Relaxed point defects in La3SnO6 (R-3)

Each is one defect in a periodic cell, named by the atoms that it adds and removes. Nearby atoms may have rearranged, and its site needn't be the most stable one. Unless it was free, the lattice is the bulk crystal's, which may come from another functional.

V in place of one Sn atom (La18O36Sn5V, atomic moments summing to 0.9 μB), loosely relaxed in r2SCAN:
60
Lattice="5.1497 -8.9196 0 -5.1497 -8.9196 0 0 0 -11.4401" pbc="T T T"
V -5.12 -8.918 -11.416
O -1.451 -13.751 -10.649
O 1.986 -12.114 -10.498
O -0.683 -10.019 -10.487
O 0.55 -1.469 -10.409
O -4.098 -7.661 -10.274
O 3.563 -8.683 -10.175
La 1.067 -8.27 -9.963
La 1.586 -3.98 -9.962
La -2.523 -5.634 -9.946
Sn 0.193 -11.646 -9.349
La -0.887 -15.481 -9.169
La -2.621 -9.268 -9.161
La 3.647 -10.912 -9.142
O -0.988 -7.27 -8.955
O -0.622 -4.4 -8.954
O 1.707 -6.177 -8.863
O -2.74 -11.479 -8.45
O 1.454 -10.05 -8.487
O 1.002 -14.318 -8.397
Sn 0.01 -5.956 -7.623
O 3.586 -10.929 -6.878
O -2.619 -9.193 -6.877
O -0.87 -15.703 -6.749
O 1.032 -4.627 -6.352
O 0.671 -7.518 -6.338
O -1.64 -5.709 -6.322
La -2.572 -11.467 -6.155
La 1.006 -14.232 -6.136
La 1.633 -9.884 -6.112
Sn -0.07 -17.552 -5.841
La -1.541 -7.996 -5.299
La 2.534 -6.224 -5.282
La -0.93 -3.553 -5.291
O -1.057 -13.19 -5.089
O -0.562 -10.33 -5.085
O 1.694 -12.146 -5.031
O 3.134 -8.574 -4.687
O -3.946 -7.258 -4.691
O 0.887 -2.164 -4.576
Sn 0 -11.891 -3.815
O -1.604 -7.967 -2.995
O 2.299 -6.257 -2.947
O -0.801 -3.865 -2.894
O 1.077 -10.56 -2.573
O 0.636 -13.459 -2.544
O -1.637 -11.64 -2.483
La 2.678 -8.591 -2.273
La -3.556 -6.969 -2.26
La 0.97 -2.247 -2.279
Sn 0.093 -5.692 -1.99
La -1.519 -13.911 -1.488
La 2.511 -12.211 -1.462
La -0.914 -9.53 -1.46
O 4.096 -10.216 -1.243
O -0.565 -16.403 -1.143
O -3.487 -9.134 -1.137
O 1.316 -4.249 -0.927
O 0.93 -8.202 -0.796
O -2.292 -5.54 -0.831

V in place of one Sn atom (La18O36Sn5V, charge +2, atomic moments summing to 0.9 μB), loosely relaxed in r2SCAN:
60
Lattice="5.1497 -8.9196 0 -5.1497 -8.9196 0 0 0 -11.4401" pbc="T T T"
O -1.316 -13.522 -10.545
O 2.001 -12.216 -10.529
O -0.752 -9.948 -10.541
O 3.48 -8.646 -10.191
O -4.059 -7.621 -10.199
O 0.6 -1.585 -10.211
La 0.965 -8.289 -9.935
La -2.499 -5.621 -9.935
La 1.554 -3.95 -9.929
Sn 0.042 -11.902 -9.47
La -0.914 -15.522 -9.087
La 3.622 -10.877 -9.073
La -2.676 -9.3 -9.098
O -1.05 -7.316 -8.75
O 1.697 -6.184 -8.751
O -0.655 -4.382 -8.765
O 0.95 -14.275 -8.394
O -2.603 -11.485 -8.351
O 1.586 -9.922 -8.39
Sn 0.003 -5.957 -7.494
O -0.69 -16.152 -6.754
O 4.031 -10.361 -6.763
O -3.54 -9.128 -6.728
O 0.657 -7.526 -6.198
O -1.68 -5.74 -6.207
O 1.035 -4.607 -6.203
La 1.016 -14.38 -6.126
La -2.696 -11.525 -6.099
La 1.66 -9.77 -6.139
V 5.147 -8.917 -5.719
La -1.665 -8.069 -5.301
La 2.687 -6.311 -5.339
La -1.021 -3.455 -5.311
O -1.042 -13.231 -5.234
O 1.676 -12.096 -5.232
O -0.661 -10.313 -5.244
O 3.532 -8.709 -4.712
O -4.037 -7.474 -4.677
O 0.683 -1.685 -4.682
Sn -0.009 -11.879 -3.945
O -1.598 -7.929 -3.054
O 2.59 -6.35 -3.084
O -0.951 -3.566 -3.042
O 0.651 -13.454 -2.675
O -1.702 -11.654 -2.686
O 1.045 -10.521 -2.69
La -3.621 -6.96 -2.366
La 0.91 -2.315 -2.351
La 2.672 -8.537 -2.341
Sn -0.036 -5.922 -1.969
La -1.553 -13.89 -1.508
La 2.494 -12.217 -1.505
La -0.967 -9.548 -1.504
O -0.603 -16.254 -1.23
O 4.054 -10.217 -1.24
O -3.484 -9.192 -1.247
O 0.754 -7.891 -0.894
O -2.01 -5.615 -0.907
O 1.301 -4.331 -0.898
Sn 5.148 -8.919 0

Rb in place of one La atom (La17O36RbSn6, charge -2), loosely relaxed in r2SCAN:
60
Lattice="5.1497 -8.9196 0 -5.1497 -8.9196 0 0 0 -11.4401" pbc="T T T"
O -1.216 -13.21 -10.634
O -0.887 -9.598 -10.611
O 3.325 -8.876 -10.579
O 1.934 -12.201 -10.526
O -3.944 -7.707 -10.358
O 0.564 -1.614 -10.267
La 0.966 -8.251 -10.013
La -2.588 -5.659 -9.968
La 1.516 -3.919 -9.962
Sn 0.083 -12.147 -9.339
La 3.53 -10.89 -9.132
La -2.648 -9.275 -9.115
O 1.406 -6.116 -9.07
Rb -1.074 -15.664 -8.99
O -0.752 -4.339 -8.918
O -1.184 -7.283 -8.788
O 0.949 -13.92 -8.419
O -2.639 -11.501 -8.437
O 1.672 -9.704 -8.428
Sn -0.07 -5.92 -7.649
O 3.785 -10.681 -6.792
O -3.17 -9.134 -6.617
O 0.617 -7.471 -6.396
O 1.087 -4.67 -6.449
O -0.663 -16.01 -6.332
O -1.663 -5.665 -6.314
La -2.525 -11.585 -6.17
La 1.618 -9.845 -6.157
La 1.016 -14.249 -6.118
Sn -4.925 -8.712 -5.357
La -1.489 -7.975 -5.285
La 2.522 -6.314 -5.255
La -0.926 -3.529 -5.331
O -1.018 -13.238 -5.114
O 1.665 -12.126 -5.098
O -0.625 -10.339 -5.108
O -3.596 -7.046 -4.602
O 1.062 -2.517 -4.587
O 2.529 -8.534 -4.527
Sn 0.015 -11.895 -3.833
O -1.492 -8 -3.015
O -1 -3.598 -3.038
O 2.393 -6.232 -2.913
O 0.674 -13.475 -2.583
O -1.624 -11.729 -2.517
O 1.038 -10.589 -2.503
La 0.954 -2.461 -2.354
La 2.648 -8.601 -2.288
La -3.448 -6.928 -2.265
Sn 0.301 -5.995 -2.103
La 2.535 -12.241 -1.476
La -0.992 -9.591 -1.468
La -1.411 -13.92 -1.415
O 4.15 -10.274 -1.395
O -0.534 -16.257 -1.341
O -3.476 -9.265 -1.336
O 0.776 -7.789 -0.988
O 1.333 -4.459 -0.902
O -2.197 -5.577 -0.82
Sn 0.004 -0.033 -0.08

Rb in place of one La atom (La17O36RbSn6), loosely relaxed in r2SCAN:
60
Lattice="5.1497 -8.9196 0 -5.1497 -8.9196 0 0 0 -11.4401" pbc="T T T"
Sn 0.006 -0.056 -11.404
O -1.099 -13.061 -10.742
O 1.84 -12.045 -10.618
O -0.697 -10.009 -10.548
O 3.392 -8.915 -10.292
O -3.966 -7.703 -10.242
O 0.658 -1.652 -10.102
La 1.052 -8.331 -9.97
La -2.776 -5.572 -9.921
La 1.651 -3.882 -9.913
Sn 0.014 -11.778 -9.536
La 3.52 -11.025 -9.113
La -2.56 -9.229 -9.1
O 1.425 -6.13 -9.146
O -0.759 -4.358 -9.053
Rb -1.03 -15.435 -9.044
O -1.184 -7.272 -8.948
O -1.86 -11.571 -8.493
O 1.146 -10.292 -8.477
O 0.812 -13.342 -8.367
Sn -0.091 -5.915 -7.76
O 3.651 -10.72 -6.827
O -2.987 -9.211 -6.756
O 1.053 -4.588 -6.601
O 0.618 -7.471 -6.494
O -0.725 -15.876 -6.389
O -1.692 -5.652 -6.423
La -2.503 -11.54 -6.151
La 0.971 -14.15 -6.138
La 1.57 -9.871 -6.13
Sn 0.068 -17.535 -5.422
La -1.539 -7.949 -5.312
La 2.452 -6.246 -5.275
La -0.915 -3.543 -5.315
O -1.054 -13.201 -5.094
O -0.628 -10.319 -5.087
O 1.681 -12.105 -5.046
O 2.698 -8.483 -4.591
O -3.673 -7.069 -4.639
O 1.024 -2.498 -4.578
Sn -0.002 -11.879 -3.815
O -1.449 -7.878 -3.005
O -0.838 -3.885 -2.954
O 2.102 -6.193 -2.891
O 0.636 -13.47 -2.613
O -1.629 -11.679 -2.511
O 1.051 -10.566 -2.543
La 2.63 -8.597 -2.283
La -3.497 -6.94 -2.257
La 0.993 -2.446 -2.317
Sn 0.239 -5.908 -1.785
La 2.512 -12.248 -1.504
La -0.957 -9.575 -1.473
La -1.416 -13.893 -1.428
O -0.601 -16.29 -1.259
O 4.145 -10.294 -1.292
O -3.459 -9.243 -1.23
O 0.869 -8.085 -0.822
O 1.47 -4.294 -0.774
O -2.547 -5.523 -0.7

Rb in place of one La atom (La17O36RbSn6, charge -1, atomic moments summing to 0.8 μB), loosely relaxed in r2SCAN:
60
Lattice="5.1497 -8.9196 0 -5.1497 -8.9196 0 0 0 -11.4401" pbc="T T T"
O -1.173 -13.095 -10.734
O 1.881 -12.104 -10.604
O -0.751 -9.884 -10.536
O 3.369 -8.87 -10.384
O -3.955 -7.697 -10.281
O 0.613 -1.622 -10.165
La 1.016 -8.293 -9.98
La 1.576 -3.898 -9.955
La -2.69 -5.597 -9.933
Sn 0.044 -11.875 -9.522
La 3.523 -10.955 -9.119
La -2.62 -9.254 -9.091
O 1.42 -6.125 -9.114
Rb -1.035 -15.488 -9.009
O -0.753 -4.347 -8.979
O -1.189 -7.28 -8.883
O -2.302 -11.53 -8.479
O 1.395 -10.064 -8.491
O 0.905 -13.563 -8.373
Sn -0.078 -5.925 -7.71
O 3.733 -10.697 -6.81
O -3.149 -9.155 -6.641
O 0.625 -7.495 -6.485
O 1.084 -4.659 -6.519
O -0.653 -15.992 -6.352
O -1.657 -5.675 -6.36
La -2.514 -11.603 -6.16
La 1.597 -9.88 -6.158
La 1.015 -14.212 -6.123
Sn -4.903 -8.684 -5.381
La -1.481 -7.977 -5.28
La 2.511 -6.323 -5.288
La -0.915 -3.531 -5.33
O -1.027 -13.244 -5.112
O 1.673 -12.121 -5.079
O -0.629 -10.352 -5.129
O -3.585 -7.057 -4.619
O 1.058 -2.525 -4.589
O 2.514 -8.524 -4.548
Sn 0.005 -11.897 -3.835
O -1.487 -8.024 -3.008
O -0.958 -3.645 -3.03
O 2.292 -6.238 -2.919
O 0.651 -13.489 -2.615
O -1.633 -11.71 -2.528
O 1.027 -10.587 -2.52
La 2.652 -8.626 -2.307
La -3.462 -6.961 -2.255
La 0.95 -2.451 -2.347
Sn 0.318 -6.008 -1.987
La 2.519 -12.253 -1.51
La -0.978 -9.616 -1.452
La -1.417 -13.92 -1.445
O -0.561 -16.281 -1.295
O 4.138 -10.282 -1.303
O -3.466 -9.268 -1.252
O 0.818 -7.9 -0.914
O 1.379 -4.419 -0.862
O -2.383 -5.56 -0.751
Sn 0.001 -0.039 0.001

Sr in place of one La atom (La17O36Sn6Sr, charge -1), loosely relaxed in r2SCAN:
60
Lattice="5.1497 -8.9196 0 -5.1497 -8.9196 0 0 0 -11.4401" pbc="T T T"
O -1.229 -13.444 -10.554
O -0.869 -9.646 -10.625
O 1.959 -12.235 -10.491
O 3.44 -8.693 -10.318
O 0.582 -1.615 -10.261
O -4.058 -7.657 -10.201
La 0.963 -8.281 -9.982
La -2.544 -5.676 -9.976
La 1.538 -3.946 -9.953
Sn 0.083 -12.186 -9.35
Sr -0.989 -15.566 -9.066
La 3.562 -10.892 -9.108
La -2.634 -9.307 -9.129
O 1.616 -6.169 -8.94
O -0.673 -4.39 -8.949
O -1.08 -7.287 -8.833
O 0.872 -14.027 -8.479
O -2.614 -11.528 -8.433
O 1.608 -9.823 -8.443
Sn -0.016 -5.934 -7.631
O 3.803 -10.686 -6.805
O -3.135 -9.149 -6.704
O -0.707 -15.976 -6.621
O 0.614 -7.487 -6.366
O -1.667 -5.659 -6.358
O 1.073 -4.663 -6.404
La 1.01 -14.235 -6.151
La 1.607 -9.851 -6.159
La -2.544 -11.574 -6.15
Sn -5.004 -8.734 -5.541
La -1.537 -7.974 -5.321
La 2.544 -6.308 -5.294
La -0.93 -3.529 -5.297
O -1.02 -13.243 -5.106
O 1.657 -12.126 -5.1
O -0.628 -10.341 -5.113
O -3.684 -7.045 -4.665
O 2.655 -8.538 -4.579
O 1.029 -2.43 -4.556
Sn 0.005 -11.888 -3.829
O -1.555 -7.994 -3.056
O -1.015 -3.523 -3.006
O 2.39 -6.241 -2.941
O 0.66 -13.458 -2.569
O -1.635 -11.708 -2.498
O 1.036 -10.566 -2.518
La 2.643 -8.587 -2.326
La -3.494 -6.91 -2.318
La 0.934 -2.418 -2.311
Sn 0.267 -5.975 -2.094
La 2.511 -12.239 -1.458
La -0.998 -9.557 -1.489
La -1.446 -13.925 -1.438
O -0.557 -16.246 -1.3
O 4.079 -10.23 -1.267
O -3.492 -9.208 -1.279
O 0.779 -7.767 -0.973
O 1.315 -4.445 -0.903
O -2.188 -5.609 -0.832
Sn 5.15 -8.918 -0.025

Sr in place of one La atom (La17O36Sn6Sr, charge +1), loosely relaxed in r2SCAN:
60
Lattice="5.1497 -8.9196 0 -5.1497 -8.9196 0 0 0 -11.4401" pbc="T T T"
Sn 5.141 -8.926 -11.331
O -1.136 -13.275 -10.637
O 1.833 -12.098 -10.582
O -0.703 -10.13 -10.57
O 3.453 -8.765 -10.087
O -4.091 -7.612 -10.07
O 0.64 -1.618 -10.063
La 1.042 -8.377 -9.944
La -2.705 -5.597 -9.945
La 1.625 -3.874 -9.911
Sn -0.011 -11.86 -9.53
Sr -1.02 -15.401 -9.104
La 3.514 -11.029 -9.099
La -2.523 -9.266 -9.136
O -0.685 -4.38 -9.054
O -1.071 -7.28 -9.016
O 1.614 -6.153 -9.038
O -1.873 -11.644 -8.504
O 1.11 -10.379 -8.456
O 0.706 -13.53 -8.447
Sn -0.037 -5.937 -7.745
O -2.683 -9.26 -6.879
O 3.556 -10.877 -6.849
O -0.837 -15.683 -6.684
O 0.633 -7.486 -6.452
O -1.7 -5.67 -6.461
O 1.037 -4.58 -6.537
La 0.954 -14.133 -6.16
La -2.497 -11.488 -6.15
La 1.559 -9.894 -6.142
Sn -0.113 -17.488 -5.758
La -1.582 -7.943 -5.33
La 2.468 -6.211 -5.294
La -0.91 -3.565 -5.293
O -1.067 -13.186 -5.066
O -0.597 -10.309 -5.059
O 1.689 -12.123 -5.02
O 3.003 -8.493 -4.679
O -3.87 -7.156 -4.717
O 0.943 -2.314 -4.577
Sn 0.001 -11.869 -3.801
O -1.519 -7.85 -3.016
O 2.091 -6.185 -2.91
O -0.756 -3.964 -2.865
O 0.622 -13.458 -2.587
O 1.089 -10.548 -2.579
O -1.638 -11.638 -2.503
La 2.645 -8.562 -2.29
La -3.558 -6.939 -2.305
La 1.006 -2.341 -2.297
Sn 0.183 -5.749 -1.794
La 2.482 -12.244 -1.467
La -0.915 -9.528 -1.484
La -1.465 -13.873 -1.442
O -0.637 -16.261 -1.181
O 4.11 -10.257 -1.202
O -3.456 -9.163 -1.118
O 0.95 -8.243 -0.762
O 1.456 -4.196 -0.797
O -2.536 -5.544 -0.737

Sr in place of one La atom (La17O36Sn6Sr, atomic moments summing to 0.8 μB), loosely relaxed in r2SCAN:
60
Lattice="5.1497 -8.9196 0 -5.1497 -8.9196 0 0 0 -11.4401" pbc="T T T"
Sn 5.138 -8.918 -11.37
O -1.233 -13.386 -10.643
O 1.981 -12.141 -10.598
O -0.765 -9.97 -10.575
O 3.46 -8.735 -10.145
O -4.09 -7.609 -10.127
O 0.626 -1.613 -10.139
La 1.018 -8.353 -9.931
La -2.663 -5.591 -9.938
La 1.604 -3.904 -9.916
Sn -0.027 -11.901 -9.523
Sr -1.003 -15.424 -9.114
La 3.525 -10.989 -9.108
La -2.563 -9.271 -9.14
O 1.624 -6.161 -8.968
O -0.673 -4.379 -8.988
O -1.08 -7.268 -8.947
O -2.079 -11.618 -8.486
O 0.763 -13.699 -8.439
O 1.272 -10.217 -8.439
Sn -0.033 -5.936 -7.698
O 3.603 -10.844 -6.821
O -2.74 -9.243 -6.848
O -0.822 -15.733 -6.682
O 1.03 -4.591 -6.471
O 0.637 -7.48 -6.403
O -1.689 -5.674 -6.405
La 0.968 -14.166 -6.15
La -2.53 -11.492 -6.137
La 1.582 -9.872 -6.129
Sn -0.089 -17.531 -5.742
La -1.572 -7.955 -5.327
La 2.484 -6.209 -5.3
La -0.925 -3.56 -5.289
O -1.059 -13.188 -5.072
O -0.599 -10.314 -5.07
O 1.687 -12.126 -5.027
O 2.997 -8.494 -4.67
O -3.858 -7.16 -4.701
O 0.926 -2.291 -4.57
Sn 0.001 -11.869 -3.807
O -1.512 -7.84 -3.017
O 2.1 -6.185 -2.929
O -0.757 -3.968 -2.881
O 0.623 -13.452 -2.583
O 1.079 -10.553 -2.577
O -1.636 -11.637 -2.506
La 2.631 -8.565 -2.297
La -3.556 -6.922 -2.304
La 1.012 -2.346 -2.301
Sn 0.152 -5.767 -1.805
La -1.485 -13.891 -1.464
La 2.507 -12.242 -1.477
La -0.924 -9.505 -1.478
O 4.116 -10.247 -1.254
O -0.635 -16.26 -1.229
O -3.476 -9.158 -1.18
O 0.946 -8.216 -0.783
O -2.476 -5.555 -0.769
O 1.424 -4.214 -0.829

Al in place of one Sn atom (AlLa18O36Sn5, charge -1), loosely relaxed in r2SCAN:
60
Lattice="5.1497 -8.9196 0 -5.1497 -8.9196 0 0 0 -11.4401" pbc="T T T"
Al -5.122 -8.932 -11.43
O -1.435 -13.732 -10.631
O 1.997 -12.116 -10.467
O -0.626 -9.991 -10.533
O 3.527 -8.639 -10.264
O -4.126 -7.675 -10.277
O 0.57 -1.518 -10.294
La 1.056 -8.217 -10
La 1.562 -3.971 -9.988
La -2.517 -5.646 -9.942
Sn 0.218 -11.617 -9.319
La -0.865 -15.512 -9.2
La 3.675 -10.864 -9.179
La -2.67 -9.313 -9.209
O -0.984 -7.27 -8.954
O 1.696 -6.195 -8.865
O -0.615 -4.398 -8.937
O -2.635 -11.535 -8.473
O 1.462 -9.961 -8.495
O 0.994 -14.317 -8.39
Sn 0.001 -5.948 -7.62
O 3.635 -10.818 -6.858
O -2.656 -9.191 -6.897
O -0.857 -15.799 -6.74
O 1.054 -4.643 -6.369
O 0.658 -7.513 -6.334
O -1.651 -5.696 -6.336
La -2.539 -11.484 -6.173
La 1.008 -14.232 -6.129
La 1.622 -9.863 -6.127
Sn -0.066 -17.578 -5.742
La -1.564 -7.977 -5.298
La 2.533 -6.236 -5.293
La -0.918 -3.519 -5.271
O -1.056 -13.214 -5.073
O 1.659 -12.116 -5.069
O -0.572 -10.328 -5.067
O -3.903 -7.189 -4.663
O 3.091 -8.581 -4.64
O 0.989 -2.262 -4.551
Sn 0 -11.888 -3.8
O -1.63 -8.062 -3.006
O -1.009 -3.487 -2.974
O 2.344 -6.313 -2.944
O 0.641 -13.458 -2.554
O -1.63 -11.67 -2.452
O 1.054 -10.539 -2.516
La 2.745 -8.62 -2.243
La -3.561 -6.997 -2.211
La 0.91 -2.328 -2.242
Sn 0.274 -5.988 -2.107
La -1.485 -13.962 -1.457
La -0.986 -9.571 -1.472
La 2.504 -12.243 -1.45
O -0.567 -16.344 -1.208
O 4.13 -10.165 -1.133
O -3.512 -9.197 -1.114
O 1.266 -4.431 -0.951
O 0.785 -7.783 -0.925
O -2.27 -5.59 -0.809

Al in place of one Sn atom (AlLa18O36Sn5, charge +1), loosely relaxed in r2SCAN:
60
Lattice="5.1497 -8.9196 0 -5.1497 -8.9196 0 0 0 -11.4401" pbc="T T T"
Al 0.002 -0.044 -11.385
O -1.118 -13.402 -10.572
O 1.85 -12.198 -10.598
O -0.683 -10.186 -10.641
O 3.458 -8.688 -10.097
O -4.108 -7.567 -10.088
O 0.612 -1.478 -10.112
La 1.006 -8.373 -9.983
La -2.606 -5.613 -9.95
La 1.618 -3.839 -9.946
Sn 0.004 -11.91 -9.534
La -0.959 -15.483 -9.21
La 3.563 -10.952 -9.218
La -2.581 -9.255 -9.211
O -1.016 -7.275 -9.044
O 1.688 -6.194 -9.03
O -0.641 -4.385 -9.033
O 0.733 -13.629 -8.469
O -1.85 -11.643 -8.513
O 1.122 -10.393 -8.524
Sn 0.014 -5.942 -7.717
O 3.584 -10.801 -6.925
O -2.625 -9.271 -6.927
O -0.83 -15.671 -6.848
O -1.691 -5.719 -6.474
O 1.062 -4.601 -6.485
O 0.639 -7.521 -6.447
La 0.965 -14.213 -6.154
La 1.541 -9.91 -6.179
La -2.492 -11.507 -6.142
Sn 5.056 -8.796 -5.823
La -1.602 -7.964 -5.352
La 2.562 -6.281 -5.319
La -0.935 -3.507 -5.336
O -1.033 -13.204 -5.103
O 1.65 -12.13 -5.087
O -0.61 -10.296 -5.034
O 3.119 -8.646 -4.724
O -3.872 -7.246 -4.665
O 0.874 -2.092 -4.667
Sn 0.006 -11.895 -3.81
O 2.57 -6.379 -3.02
O -0.978 -3.594 -3.014
O -1.472 -7.721 -2.911
O -1.67 -11.66 -2.575
O 0.629 -13.478 -2.539
O 1.041 -10.556 -2.527
La 2.717 -8.566 -2.255
La 0.874 -2.338 -2.259
La -3.714 -6.998 -2.245
Sn -0.246 -6.189 -1.927
La -1.572 -13.882 -1.482
La 2.497 -12.206 -1.509
La -1.029 -9.623 -1.486
O -3.549 -9.162 -1.081
O -0.602 -16.371 -1.02
O 4.115 -10.199 -1.037
O 0.693 -7.98 -0.85
O -2.141 -5.687 -0.843
O 1.544 -4.025 -0.734

Al in place of one Sn atom (AlLa18O36Sn5, atomic moments summing to 0.8 μB), loosely relaxed in r2SCAN:
60
Lattice="5.1497 -8.9196 0 -5.1497 -8.9196 0 0 0 -11.4401" pbc="T T T"
Al -5.116 -8.927 -11.438
O -1.45 -13.737 -10.637
O 2.049 -12.105 -10.483
O -0.635 -9.944 -10.524
O 3.54 -8.664 -10.264
O -4.124 -7.684 -10.273
O 0.602 -1.519 -10.297
La 1.047 -8.22 -9.978
La 1.585 -3.963 -9.978
La -2.514 -5.62 -9.93
Sn 0.239 -11.622 -9.356
La -0.866 -15.532 -9.187
La 3.709 -10.832 -9.185
La -2.703 -9.295 -9.2
O -1.003 -7.289 -8.872
O -0.607 -4.371 -8.857
O 1.692 -6.18 -8.806
O 1.493 -10.004 -8.477
O 0.981 -14.301 -8.388
O -2.59 -11.51 -8.429
Sn 0.001 -5.944 -7.566
O -0.795 -15.959 -6.757
O 3.901 -10.521 -6.796
O -3.139 -9.155 -6.811
O 0.649 -7.524 -6.288
O -1.657 -5.714 -6.279
O 1.042 -4.629 -6.253
La -2.606 -11.53 -6.166
La 0.996 -14.325 -6.127
La 1.637 -9.82 -6.122
Sn -5.109 -8.898 -5.713
La -1.616 -8.029 -5.294
La 2.6 -6.32 -5.305
La -0.984 -3.5 -5.283
O 1.668 -12.107 -5.164
O -0.619 -10.345 -5.18
O -1.06 -13.237 -5.131
O 0.809 -1.857 -4.658
O 3.12 -8.647 -4.619
O -3.911 -7.307 -4.65
Sn -0.005 -11.892 -3.866
O -1.579 -8.039 -3.029
O -0.95 -3.501 -3.023
O 2.333 -6.319 -2.948
O 0.649 -13.458 -2.624
O -1.662 -11.662 -2.557
O 1.047 -10.555 -2.58
La 0.909 -2.277 -2.254
La 2.769 -8.628 -2.243
La -3.559 -7.01 -2.218
Sn 0.313 -5.991 -2.069
La -1.476 -13.945 -1.47
La 2.519 -12.255 -1.468
La -0.97 -9.571 -1.483
O -0.559 -16.355 -1.205
O 4.159 -10.189 -1.128
O -3.497 -9.197 -1.12
O 1.305 -4.385 -0.957
O 0.81 -7.836 -0.904
O -2.331 -5.568 -0.796

In in place of one Sn atom (InLa18O36Sn5, charge -1), loosely relaxed in r2SCAN:
60
Lattice="5.1497 -8.9196 0 -5.1497 -8.9196 0 0 0 -11.4401" pbc="T T T"
In 0.002 -0.003 -11.438
O -1.539 -13.907 -10.634
O 2.5 -12.222 -10.634
O -0.968 -9.555 -10.634
O 3.413 -8.703 -10.06
O -4.086 -7.526 -10.055
O 0.68 -1.615 -10.058
La 0.945 -8.342 -9.956
La -2.544 -5.568 -9.952
La 1.603 -3.934 -9.957
Sn 0.007 -11.894 -9.63
La -0.993 -15.514 -9.117
La 3.628 -10.946 -9.121
La -2.632 -9.231 -9.116
O -1.074 -7.246 -8.852
O -0.585 -4.369 -8.852
O 1.665 -6.232 -8.846
O 0.749 -13.721 -8.508
O -1.964 -11.626 -8.506
O 1.214 -10.335 -8.509
Sn 0.002 -5.948 -7.633
O -0.832 -15.7 -6.751
O 3.721 -10.711 -6.753
O -2.888 -9.268 -6.747
O 0.613 -7.526 -6.36
O -1.677 -5.69 -6.366
O 1.06 -4.624 -6.36
La 0.948 -14.241 -6.164
La -2.504 -11.543 -6.166
La 1.561 -9.9 -6.166
Sn 0.004 -0.014 -5.72
La -1.561 -7.941 -5.27
La 2.508 -6.303 -5.274
La -0.948 -3.603 -5.27
O -1.058 -13.217 -5.078
O 1.679 -12.152 -5.075
O -0.612 -10.317 -5.078
O 2.882 -8.577 -4.689
O -3.715 -7.132 -4.686
O 0.831 -2.129 -4.692
Sn 0.002 -11.896 -3.806
O -1.207 -7.51 -2.929
O 1.963 -6.218 -2.932
O -0.742 -4.118 -2.93
O 0.589 -13.474 -2.585
O -1.662 -11.613 -2.593
O 1.077 -10.599 -2.587
La 2.635 -8.617 -2.321
La -3.628 -6.897 -2.32
La 0.998 -2.324 -2.32
Sn 0.001 -5.954 -1.809
La -1.602 -13.911 -1.484
La 2.548 -12.277 -1.487
La -0.944 -9.505 -1.484
O -0.678 -16.231 -1.381
O 4.091 -10.319 -1.382
O -3.407 -9.139 -1.378
O 0.969 -8.284 -0.807
O -2.502 -5.623 -0.804
O 1.543 -3.934 -0.806

In in place of one Sn atom (InLa18O36Sn5, charge +1), loosely relaxed in r2SCAN:
60
Lattice="5.1497 -8.9196 0 -5.1497 -8.9196 0 0 0 -11.4401" pbc="T T T"
O -1.591 -13.926 -10.677
O 2.565 -12.272 -10.67
O -0.937 -9.489 -10.68
O 3.396 -8.697 -10.186
O -4.058 -7.506 -10.177
O 0.694 -1.648 -10.185
La 0.935 -8.292 -9.95
La -2.473 -5.581 -9.944
La 1.576 -3.984 -9.944
Sn 0.014 -11.909 -9.581
La -0.949 -15.529 -9.136
La 3.635 -10.915 -9.137
La -2.642 -9.257 -9.128
O -1.06 -7.25 -8.84
O 1.684 -6.238 -8.83
O -0.575 -4.361 -8.834
O 0.746 -13.768 -8.503
O -1.983 -11.615 -8.506
O 1.267 -10.322 -8.489
Sn 0.013 -5.95 -7.611
O -0.741 -15.894 -6.718
O 3.834 -10.515 -6.719
O -2.993 -9.267 -6.744
O 0.611 -7.533 -6.357
O -1.666 -5.666 -6.38
O 1.085 -4.636 -6.372
La 0.972 -14.221 -6.124
La -2.491 -11.538 -6.127
La 1.536 -9.89 -6.127
Sn 5.072 -8.911 -5.62
La -1.573 -7.923 -5.3
La 2.502 -6.299 -5.292
La -0.914 -3.608 -5.286
O -1.023 -13.244 -4.975
O 1.703 -12.114 -4.976
O -0.634 -10.323 -4.963
O 2.758 -8.551 -4.616
O -3.569 -6.926 -4.579
O 0.922 -2.349 -4.584
Sn 0.015 -11.895 -3.7
O -1.099 -7.426 -2.972
O 1.839 -6.183 -2.987
O -0.714 -4.26 -2.98
O 0.657 -13.456 -2.417
O -1.666 -11.672 -2.426
O 1.056 -10.55 -2.43
La 2.561 -8.577 -2.318
La -3.535 -6.836 -2.31
La 1.019 -2.431 -2.315
Sn 0.011 -5.953 -1.909
O -0.663 -16.222 -1.493
La -1.62 -14.004 -1.495
La 2.656 -12.256 -1.49
O 4.089 -10.317 -1.495
La -0.996 -9.432 -1.495
O -3.396 -9.153 -1.488
O 1.121 -4.468 -0.851
O 0.756 -7.651 -0.849
O -1.824 -5.734 -0.838
In -5.135 -8.925 -0.093
